Relaxed structures: amorphous Si59B24Mg9Al8 oxide

A learned potential made each cell by melting and quenching, and DFT then relaxed it at 0 K.

A cell of the glass, with its volume free (Al3B9Mg3O65Si22), relaxed in r2SCAN+rVV10:
102
Lattice="11.1447 0 0 0 11.1447 0 0 0 11.1447" pbc="T T T"
Si 7.291 6.56 0.053
B 8.624 4.124 0.182
O 1.18 10.876 0.238
O 8.476 5.478 0.272
O 3.203 0.891 0.39
O 7.693 8.07 0.487
B 8.24 9.282 0.495
B 10.787 3.59 0.719
Si 4.608 0.15 0.821
Si 5.254 4.657 0.805
O 6.022 6.119 0.901
B 2.061 0.522 0.98
O 3.876 7.719 0.957
O 9.477 3.535 1.138
Mg 10.784 10.024 1.148
Mg 2.144 4.721 1.243
O 7.792 10.294 1.3
O 6.464 3.648 1.352
O 5.434 1.225 1.634
O 0.655 3.279 1.572
O 3.965 4.476 1.696
O 1.249 6.276 1.754
O 4.198 10.127 1.841
O 10.629 8.348 1.861
O 10.023 0.383 2.107
Si 3.59 8.661 2.242
O 1.702 0.827 2.281
Si 6.363 2.358 2.284
Si 8.434 0.202 2.357
O 7.829 1.683 2.362
Si 0.756 7.59 2.462
O 1.989 8.77 2.462
Mg 11.007 1.924 2.712
O 4.324 8.193 3.617
Si 2.248 0.977 3.839
O 5.848 2.666 3.777
O 8.148 10.715 3.806
O 3.261 2.188 4
O 0.492 7.375 4.079
O 2.87 10.771 4.427
O 0.74 1.235 4.516
O 9.237 6.211 4.483
Si 4.613 2.683 4.788
O 9.534 8.788 4.928
Si 10.326 7.361 4.992
B 9.176 4.992 5.103
Si 8.839 10.186 5.132
Si 4.205 8.146 5.235
B 2.176 9.912 5.277
O 4.339 4.122 5.409
O 7.93 4.408 5.376
B 0.296 0.359 5.625
O 9.919 0.209 5.694
O 10.252 4.431 5.728
O 2.805 8.822 5.734
O 0.919 10.247 5.68
O 4.151 6.655 5.785
O 5.434 8.965 5.939
O 5.016 1.664 6.019
O 7.715 10.272 6.287
Si 4.507 5.279 6.531
O 10.694 7.059 6.531
Si 7.433 4.567 6.902
O 0.406 1.045 7.004
O 2.88 1.51 6.956
O 6.085 5.408 6.95
Si 6.645 9.249 6.956
B 4.243 1.362 7.095
Al 10.578 5.446 7.107
O 7.444 7.883 7.275
Al 9.886 0.554 7.518
O 8.623 5.55 7.682
O 7.264 3.234 7.769
O 3.665 4.952 7.834
Si 1.697 1.259 8.019
O 4.698 0.909 8.29
O 0.487 4.831 8.255
O 9.794 10.184 8.286
O 9.353 1.884 8.41
Si 8.092 6.969 8.417
O 6.218 9.935 8.355
O 1.9 11.017 8.827
O 1.404 2.449 9.023
Si 7.97 2.439 9.003
Si 5.837 0.149 9.147
O 9.414 7.644 9.063
O 7.069 1.148 9.385
Si 10.018 9.093 9.412
Si 1.02 3.982 9.48
Al 3.758 5.256 9.54
O 7.034 6.646 9.575
O 3.698 6.969 9.848
O 0.443 8.992 9.806
Si 1.704 9.971 10.026
O 8.152 3.398 10.269
O 2.264 4.61 10.289
O 5.03 4.413 10.366
O 2.995 9.16 10.429
O 10.949 3.88 10.542
O 5.322 10.833 10.603
B 3.53 7.886 10.782
O 9.335 9.642 10.826

A cell of the glass, with its volume free (Al3B9Mg3O63Si21), relaxed in r2SCAN+rVV10:
99
Lattice="11.2379 0 0 0 11.2379 0 0 0 11.2379" pbc="T T T"
O 2.289 0.357 0.137
O 5.039 6.757 0.265
B 5.293 2.802 0.407
B 3.761 7.054 0.551
O 0.016 0.172 0.736
Si 3.091 1.58 0.754
Mg 6.411 5.226 0.848
O 8.551 0.102 0.982
O 2.184 2.937 0.958
Si 10.303 7.751 1.235
O 0.628 7.391 1.253
O 10.046 9.267 1.638
Si 9.974 10.882 1.561
O 5.124 3.343 1.675
O 3.238 6.96 1.834
O 9.435 6.71 2.039
O 3.709 1.217 2.218
O 7.671 4.648 2.165
O 1.404 5.192 2.347
Si 1.699 6.776 2.301
Si 1.772 3.637 2.385
Si 4.344 2.542 2.929
O 0.454 2.851 2.88
Si 8.257 5.908 2.872
O 10.118 0.187 3.044
O 6.981 6.961 3.12
O 3.081 3.466 3.375
O 1.442 7.522 3.709
O 5.333 2.106 4.072
O 0.579 9.703 4.196
Si 11.087 2.59 4.348
O 8.957 5.661 4.344
B 1.547 8.744 4.338
O 9.464 2.665 4.424
Si 10.846 10.974 4.41
Si 6.647 7.761 4.485
O 7.65 9.036 4.456
O 5.11 8.207 4.691
O 0.368 1.117 4.829
O 7.107 0.256 4.988
O 2.603 8.984 5.144
Si 6.258 1.596 5.283
O 0.308 3.858 5.259
O 9.635 10.566 5.388
B 8.701 2.505 5.54
O 7.358 2.744 5.525
Si 8.036 10.253 5.459
O 7.035 6.765 5.747
Si 8.509 6.067 5.828
Si 3.955 8.378 5.821
B 1.166 4.308 6.203
O 5.246 1.319 6.513
O 9.445 7.219 6.501
O 3.693 7.003 6.599
O 9.252 1.991 6.7
O 2.1 3.437 6.696
O 1.095 5.601 6.699
O 8.614 4.786 6.834
O 4.37 9.574 6.848
O 7.801 9.773 6.97
O 0.174 1.295 7.407
B 10.42 2.193 7.382
Al 2.592 6.145 7.585
Mg 11.071 6.859 7.648
Al 8.64 8.423 7.606
O 2.344 11.189 7.729
B 5.365 1.289 7.876
B 2.548 3.547 8.021
O 10.564 3.388 8.059
Si 3.733 10.407 8.068
Si 9.261 4.344 8.256
O 10.305 8.598 8.326
Si 1.434 1.103 8.402
O 6.015 2.325 8.481
O 3.044 4.711 8.476
O 1.648 7.345 8.521
O 4.808 0.269 8.591
O 2.356 2.404 8.77
O 7.785 7.662 8.892
O 9.847 5.69 8.969
O 8.197 3.598 9.201
O 3.34 9.36 9.245
O 0.635 0.668 9.747
Si 7.097 2.506 9.652
Si 2.167 8.347 9.708
Si 10.482 9.1 9.836
O 7.695 1.064 10.012
Al 8.743 6.666 9.951
O 9.472 10.309 10.079
O 0.831 9.198 10.185
Mg 6.463 7.893 10.554
O 6.919 9.756 10.747
Si 8.029 10.866 10.739
O 2.847 7.447 10.827
O 9.961 7.777 10.8
O 6.378 3.274 10.947
B 0.948 0.37 11.028
O 4.408 1.947 11.086
O 7.58 6.327 11.095

A cell of the glass, with its volume free (Al3B9Mg4O66Si22), relaxed in r2SCAN+rVV10:
104
Lattice="11.1467 0 0 0 11.1467 0 0 0 11.1467" pbc="T T T"
Si 10.206 6.063 0.053
O 4.345 3.241 0.206
O 6.444 0.335 0.34
Si 7.607 1.465 0.333
Al 1.566 2.329 0.288
O 10.945 2.314 0.425
O 10.812 4.629 0.435
O 5.667 7.985 0.445
Mg 10.521 0.401 0.512
Al 5.912 3.663 0.723
O 5.999 5.366 0.815
O 4.033 10.473 0.76
O 2.169 0.825 0.897
B 10.436 3.447 0.985
B 2.716 10.847 1.184
O 10.265 7.008 1.347
Si 5.902 6.751 1.518
O 8.548 1.27 1.667
O 1.833 3.317 1.687
O 9.544 3.409 2.033
O 2.2 9.817 2.016
O 6.382 2.716 2.114
Mg 4.015 8.929 2.061
O 10.994 11.003 2.314
O 4.473 7.022 2.382
B 8.956 2.274 2.544
O 7.064 6.96 2.608
Si 2.783 3.234 2.93
Si 10.504 7.155 2.94
O 3.958 2.111 2.973
O 3.552 4.676 3.035
Si 0.813 9.984 3.008
O 0.114 8.533 3.168
Si 5.526 2.224 3.365
O 0.317 6.011 3.588
Si 3.865 6.113 3.63
B 7.857 6.506 3.642
O 9.108 7.038 3.747
O 4.316 9.615 3.807
O 5.941 0.747 3.881
O 8.798 2.157 3.887
O 2.499 6.863 4.088
O 1.97 2.991 4.319
B 1.392 6.044 4.409
O 5.804 3.387 4.468
Si 5.536 10.426 4.471
O 7.464 5.547 4.56
O 1.395 10.176 4.574
O 6.821 9.557 4.723
O 4.969 5.965 4.781
Si 6.107 4.838 5.113
O 10.793 0.976 5.21
Si 9.524 1.897 5.296
O 1.472 5.233 5.499
Mg 3.108 9.518 5.465
Si 2.05 3.728 5.744
Al 0.267 10.684 5.883
O 4.677 10.841 5.912
O 8.426 0.933 6.142
O 9.809 3.256 6.145
O 10.014 9.525 6.127
Mg 8.041 9.92 6.051
O 3.55 3.866 6.293
B 5.378 0.556 6.715
O 6.033 4.445 6.702
O 5.089 1.855 6.839
O 1.193 2.899 6.821
O 3.217 8.412 6.975
O 6.61 0.083 7.2
B 7.578 1.098 7.203
Si 4.826 3.431 7.171
O 10.816 7.183 7.296
Si 10.891 3.3 7.395
Si 9.965 8.531 7.431
O 1.027 10.694 7.428
O 8.311 8.269 7.493
O 11.066 4.744 8.071
O 7.657 2.015 8.155
B 7.699 7.325 8.345
O 8.197 6.056 8.381
Si 0.402 6.234 8.422
O 1.983 6.485 8.361
Si 2.796 7.922 8.415
O 10.318 2.209 8.456
O 4.562 3.523 8.741
O 10.38 9.327 8.751
Si 0.701 10.129 8.937
O 6.657 7.678 9.111
Si 8.873 2.391 9.182
O 1.855 8.99 9.226
O 8.77 3.983 9.367
B 8.48 5.291 9.491
O 4.051 7.595 9.452
O 4.418 1.107 9.84
O 5.382 9.84 9.776
O 2.265 2.709 9.901
Si 3.861 2.674 9.945
O 11.024 6.616 9.919
Si 5.42 8.239 9.957
O 0.473 11.075 10.171
O 8.8 1.192 10.327
O 8.656 5.928 10.704
Si 5.059 11.094 10.731
O 7.103 2.863 10.886

A cell of the glass, with its volume free (Al3B9Mg3O65Si22), relaxed in r2SCAN+rVV10:
102
Lattice="11.1252 0 0 0 11.1252 0 0 0 11.1252" pbc="T T T"
O 9.547 5.91 0.282
O 2.347 11.066 0.491
Si 0.97 4.312 0.632
O 4.8 6.67 0.587
Si 6.369 0.996 0.803
O 1.491 7.869 0.848
O 2.052 3.159 1.025
O 10.624 3.742 1.016
O 4.343 9.189 1.033
O 7.907 4.12 1.302
Al 6.176 3.956 1.419
Si 9.356 4.714 1.359
O 5.747 2.268 1.501
O 1.495 5.536 1.541
Si 4.468 7.709 1.713
B 1.69 6.887 1.869
O 6.703 10.931 1.868
Si 2.162 0.14 2.046
O 3.078 7.237 2.458
O 0.589 0.206 2.605
O 3.026 1.4 2.569
Si 2.441 2.902 2.572
O 9.762 5.371 2.807
O 5.713 7.843 2.77
O 5.73 4.75 2.935
O 0.778 7.143 3.055
O 2.495 10.117 3.221
B 6.904 11.071 3.198
O 3.325 3.968 3.371
O 1.07 2.925 3.491
O 7.718 0.946 3.639
Si 10.888 6.045 3.694
Mg 2.256 8.273 3.919
O 6.268 10.189 4.05
Si 1.045 10.607 4.013
Si 4.687 4.492 4.096
Si 5.774 8.661 4.156
B 0.934 3.687 4.589
O 0.619 4.979 4.605
O 4.227 8.47 4.723
O 0.533 9.281 4.681
O 10.034 1.536 4.767
O 10.144 6.842 4.916
Si 8.4 1.455 5.013
O 4.312 5.792 5.046
O 1.331 0.56 5.184
O 5.063 3.312 5.17
O 6.673 8.016 5.375
O 7.907 2.884 5.494
Si 3.83 7.178 5.739
Si 0.173 1.504 5.767
O 2.242 7.377 5.754
O 1.034 3.017 5.875
Mg 0.421 7.962 6.043
O 8.035 0.311 6.12
B 9.434 6.472 6.066
O 8.575 5.515 6.284
Si 5.265 2.881 6.702
O 5.681 1.33 6.895
Al 8.126 3.926 6.864
Si 6.164 8.314 6.906
O 9.914 7.407 7.025
O 4.707 7.555 7.058
O 6.097 9.909 7.146
Si 6.842 0.224 7.21
O 10.755 1.083 7.199
Al 2.047 3.512 7.506
O 6.381 3.816 7.52
O 3.857 3.218 7.551
O 9.457 3.33 7.826
O 1.967 5.212 7.821
O 7.117 7.666 8.044
B 9.523 7.588 8.34
Si 10.528 2.249 8.366
O 7.536 0.483 8.644
O 0.945 2.7 8.552
O 9.489 8.9 8.727
Mg 5.061 4.328 8.985
O 9.414 6.503 9.132
Si 1.961 5.715 9.356
O 1.297 7.219 9.425
O 5.621 6.18 9.511
O 9.878 1.468 9.623
Si 6.546 7.488 9.579
O 3.452 9.981 9.827
Si 8.514 0.663 9.929
O 3.459 5.493 9.958
O 5.812 8.861 9.972
B 9.566 9.252 10.065
O 1.132 9.735 10.088
O 0.973 4.771 10.227
B 8.928 6.576 10.435
B 2.305 10.29 10.483
O 8.953 10.341 10.537
O 7.758 7.27 10.629
Si 0.778 8.227 10.602
B 4.756 5.72 10.71
Si 4.802 9.851 10.739
O 5.378 0.213 10.889
O 10.301 8.402 10.864
O 5.298 4.427 11.037
O 7.683 1.419 11.071

A cell of the glass, with its volume free (Al3B9Mg3O65Si22), relaxed in r2SCAN+rVV10:
102
Lattice="11.0601 0 0 0 11.0601 0 0 0 11.0601" pbc="T T T"
Si 3.028 3.447 0.049
O 10.1 1.998 0.075
O 7.475 6.37 0.125
Si 1.979 7.781 0.141
O 7.126 3.356 0.188
Al 4.798 8.99 0.307
O 1.329 6.281 0.367
Si 4.172 0.791 0.523
O 10.358 4.577 0.507
O 3.495 7.874 0.595
O 8.18 8.861 0.593
B 8.638 10.101 0.569
O 0.989 8.808 0.949
O 5.687 1.095 1.091
Si 0.096 5.756 1.286
B 7.545 3.44 1.427
O 8.271 0.038 1.477
O 5.375 5.474 1.547
O 3.371 3.815 1.587
Si 6.952 5.902 1.576
O 3.056 0.804 1.714
O 10.275 7.04 1.739
O 5.52 9.422 1.831
Si 6.95 0.87 2.05
O 7.789 4.615 2.106
Mg 9.803 1.467 2.177
O 7.801 2.272 2.226
O 0.664 1.004 2.287
Si 0.124 8.332 2.273
B 1.922 0.571 2.419
Si 4.269 4.816 2.509
O 0.771 5.103 2.62
O 7.04 7.156 2.561
O 10.409 9.489 3.004
O 3.278 5.913 3.159
O 1.254 7.625 3.274
O 6.481 0.194 3.433
Si 5.706 9.796 3.353
Si 1.715 6.094 3.513
O 2.048 10.817 3.61
O 4.987 4.04 3.755
B 7.21 7.598 3.829
Mg 0.089 10.894 4.045
O 4.268 9.967 4.069
O 9.785 1.351 4.182
O 6.591 8.751 4.231
B 2.978 10.104 4.351
O 7.945 6.811 4.652
O 7.349 3.528 4.977
O 1.469 5.643 5.027
Si 5.754 3.638 5.117
O 2.432 9.602 5.513
Si 9.537 1.374 5.75
O 5.094 2.25 5.674
B 8.442 6.854 5.929
O 10.751 0.323 6.222
Al 8.286 4.08 6.309
O 8.149 1.031 6.408
O 5.504 4.732 6.374
O 9.803 2.961 6.512
O 8.805 5.684 6.488
Si 1.609 5.596 6.599
O 8.568 8.051 6.563
O 4.073 0.11 6.738
O 2.73 4.48 7.032
Si 2.97 10.036 6.987
Si 4.682 1.548 7.073
O 0.221 5.059 7.233
O 1.995 7.01 7.205
O 1.235 2.643 7.375
B 2.51 3.183 7.386
Si 10.964 3.537 7.595
B 6.039 4.457 7.6
Si 0.062 10.719 7.713
O 3.536 2.42 7.794
O 7.271 3.858 7.759
O 3.679 8.858 7.808
O 1.649 10.534 7.782
Al 7.435 0.571 7.915
O 10.278 9.378 7.95
Si 8.735 8.783 7.985
O 5.91 1.429 8.125
O 7.685 9.977 8.137
Si 2.921 7.572 8.411
O 10.687 0.796 8.793
O 5.368 4.513 8.815
O 4.058 6.479 8.76
O 10.451 3.521 9.119
B 4.248 5.232 9.233
O 8.477 7.778 9.232
O 8.191 1.414 9.316
Mg 6.733 2.883 9.496
O 1.92 8.005 9.59
Si 9.584 0.921 9.969
O 3.403 4.665 10.118
O 6.014 8.372 10.288
Si 7.498 7.857 10.535
O 3.859 2.126 10.684
Si 10.917 3.368 10.669
O 4.153 10.51 10.747
O 9.509 10.528 10.657
O 1.436 3.176 10.867

A cell of the glass, with its volume free (Al3B9Mg4O66Si22), relaxed in r2SCAN+rVV10:
104
Lattice="11.1742 0 0 0 11.1742 0 0 0 11.1742" pbc="T T T"
O 3.353 9.513 0.121
O 10.617 1.646 0.347
O 5.017 4.016 0.565
Si 10.207 4.839 0.597
Si 1.983 9.563 1.022
O 2.425 5.149 1.19
O 8.235 1.219 1.255
Si 6.637 1.486 1.259
O 9.265 3.689 1.295
O 5.405 8.173 1.299
Si 9.531 2.109 1.536
O 11.052 5.65 1.696
O 5.966 0.144 1.848
B 5.659 3.956 1.767
O 2.107 8.193 1.877
O 1.77 10.879 1.879
O 6.327 2.805 2.166
Si 1.339 5.363 2.376
O 5.7 5.002 2.636
O 10.221 1.748 2.918
Si 5.404 8.213 2.904
B 5.589 11.001 3.121
O 1.092 3.974 3.25
O 6.877 7.731 3.441
Si 2.514 7.846 3.437
O 5.199 9.747 3.437
O 4.115 7.435 3.486
O 1.712 6.411 3.553
Mg 1.928 10.901 3.825
B 6.125 4.802 3.927
B 10.384 0.905 3.999
O 9.993 4.281 3.963
O 5.548 0.796 4.088
B 0.121 3.991 4.193
O 7.453 4.928 4.271
O 9.282 0.198 4.421
O 2.16 9.067 4.376
O 0.433 0.816 4.555
O 5.152 4.485 4.842
Si 8.652 4.024 4.878
Si 7.477 7.899 4.947
O 3.071 1.079 4.987
O 8.246 2.55 5.196
O 7.807 9.469 5.2
Si 4.608 0.905 5.403
O 0.517 3.714 5.544
O 8.822 7.17 5.452
Si 8.812 10.58 5.736
Mg 1.525 1.904 5.785
O 6.242 7.346 5.838
O 5.247 2.207 6.225
Si 5.175 3.874 6.325
O 9.277 4.61 6.362
O 4.845 10.779 6.35
O 10.204 10.178 6.547
Mg 7.317 2.238 6.827
Si 10.916 4.446 6.829
O 8.018 0.221 6.941
Al 9.411 6.418 6.855
B 4.006 9.865 6.932
O 6.592 4.154 7.069
O 11.107 6.019 7.06
O 3.9 4.346 7.18
O 4.374 8.593 7.183
O 0.348 1.341 7.289
Si 5.737 7.752 7.313
O 2.765 10.294 7.351
Si 10.867 11.09 7.693
O 2.161 2.708 7.907
O 6.938 8.705 7.913
O 11.089 3.524 8.107
O 5.63 6.459 8.238
B 1.948 9.585 8.184
B 0.795 2.408 8.294
Al 6.833 5.243 8.448
O 8.446 6.189 8.387
Si 8.173 0.47 8.624
Si 3.29 3.713 8.566
O 0.796 10.337 8.595
O 7.763 1.974 8.686
O 2.016 8.378 8.695
O 9.791 0.172 8.921
O 10.284 7.843 9.249
O 4.486 2.903 9.299
Si 6.928 9.042 9.501
O 7.456 10.57 9.59
O 0.703 1.887 9.664
O 2.742 4.754 9.654
Si 9.042 6.986 9.769
O 6.718 4.3 9.857
Al 0.742 8.047 9.864
O 5.425 8.888 10.004
O 7.876 7.98 10.289
Si 5.632 3.263 10.405
Mg 0.104 11.169 10.449
O 1.175 6.586 10.62
B 0.058 2.572 10.665
O 0.018 3.9 10.83
O 3.818 6.879 10.833
O 6.137 1.811 10.942
Si 2.563 5.847 10.869
O 9.335 5.85 10.874
O 0.741 9.418 11.085
Si 4.456 8.327 11.17
